ZnAl4As4Te (R3m)

This crystal was modelled from ZnAl4As4Se (R3m; itself a constructed crystal) by replacing Se by Te.

HSE06: hybrid DFT (our DFT code), gave the structure
r2SCAN: meta-GGA DFT (our DFT code), relaxed for itself
MACE-MPA-0: machine-learned potential, relaxed for itself

Computing times, on virtual CPUs of a shared AMD EPYC server
Method | k-points | One run
HSE06 (our DFT code) | 4×4×4 | 92 s on 2 CPUs
r2SCAN (our DFT code) | 7×7×7 | 1.7 min on 1 CPU
MS2 (VASP) | 7×7×7 | not given
r2SCAN0 (VASP) | 4×4×4 | not given
MACE-MPA-0 | n/a | under 1 s on 1 CPU
One run is the wall time to compute the 10-atom cell from scratch, at fixed geometry with those k-points, plus any analysis of its bands, orbitals and charges, which differs between methods. Semilocal runs correct the energies, forces and stresses of HSE06 (our DFT code) for a coarse k-mesh, and a single run's time leaves them out.

Spin-orbit coupling is left out of the properties listed below, though the crystal holds Te. The HSE06 k-mesh is coarse, which can put its gap about 0.05 eV off.

Property | HSE06 | r2SCAN | MACE-MPA-0
Band gap (eV) | 1.86 | 1.51 | n/a
Formation energy (eV/atom) | −0.594 | −0.590 | −0.455
Volume per atom (Å³) | 24.00 | 23.90 | 24.46
Bulk modulus (GPa) | 69 | 70 | 72
Harmonic-mean electron mass (m_e) | n/a | 0.348 | n/a
Harmonic-mean hole mass (m_e) | n/a | 0.33 | n/a

In HSE06 the gap is indirect. r2SCAN0 typically makes a semiconductor's gap 0.7 eV too wide. The hybrid r2SCAN0 in the program VASP disagrees on the band gap, giving 2.77 eV. SG4 typically makes a semiconductor's gap 1.2 eV too narrow. SG4 in the program VASP disagrees on the band gap, giving 0.98 eV.

At 0 K, PBEsol in our DFT code finds no imaginary vibration at the zone centre.

data_ZnAl4As4Te
_symmetry_space_group_name_H-M 'R3m'
_symmetry_Int_Tables_number 160
_cell_length_a 4.068
_cell_length_b 4.068
_cell_length_c 50.245
_cell_angle_alpha 90
_cell_angle_beta 90
_cell_angle_gamma 120
loop_
_atom_site_label
_atom_site_fract_x
_atom_site_fract_y
_atom_site_fract_z
Al1 0 0 0.1968
Al2 0 0 0.4002
Al3 0 0 0.5949
Al4 0 0 0.7985
Zn1 0 0 0.0034
As1 0 0 0.0514
As2 0 0 0.2461
As3 0 0 0.4496
As4 0 0 0.8478
Te1 0 0 0.6472